Relaxed surfaces of HgZn3 (Pm-3m)

Miller indices refer to the conventional cell with roughly a = 4.0 Å. A slab's termination, or an adsorbate's site, needn't be the most stable one. Unless it was free, the lattice is the bulk crystal's, which may come from another functional.

A (100) slab (8 Hg and 24 Zn atoms), relaxed in r2SCAN with the first 12 atoms held:
32
Lattice="4.0445 0 0 0 8.0889 0 0 0 30.3179" pbc="T T F"
Zn 2.022 0 13.137
Zn 0 2.022 13.137
Zn 2.022 4.044 13.137
Zn 0 6.067 13.137
Hg 0 0 15.159
Zn 2.022 2.022 15.159
Hg 0 4.044 15.159
Zn 2.022 6.067 15.159
Zn 2.022 0 17.181
Zn 0 2.022 17.181
Zn 2.022 4.044 17.181
Zn 0 6.067 17.181
Hg 0 6.064 7.791
Zn 0 0.691 8.161
Zn 0 3.347 8.16
Zn 2.022 2.019 8.754
Zn 2.022 4.639 9.095
Zn 2.022 7.49 9.097
Hg 0 0.035 11.014
Hg 0 4.007 11.012
Zn 2.022 6.065 11.331
Zn 2.022 2.021 11.362
Zn 2.022 2.02 18.987
Zn 2.022 6.066 18.956
Hg 0 4.079 19.304
Hg 0 8.052 19.305
Zn 2.022 0.594 21.223
Zn 2.022 3.445 21.221
Zn 2.022 6.064 21.564
Zn 0 4.735 22.157
Zn 0 7.392 22.158
Hg 0 2.019 22.527

A (100) slab (4 Hg and 12 Zn atoms), relaxed in r2SCAN with the first 8 atoms held:
16
Lattice="4.0445 0 0 0 4.0445 0 0 0 28.2956" pbc="T T F"
Hg 0 0 11.114
Zn 2.022 2.022 11.114
Zn 2.022 0 13.137
Zn 0 2.022 13.137
Hg 0 0 15.159
Zn 2.022 2.022 15.159
Zn 2.022 0 17.181
Zn 0 2.022 17.181
Hg 0 0 6.65
Zn 2.022 2.022 7.372
Zn 2.022 0 9.112
Zn 0 2.022 9.112
Zn 2.022 2.022 19.078
Hg 0 0 19.268
Zn 2.022 0 21.327
Zn 0 2.022 21.327
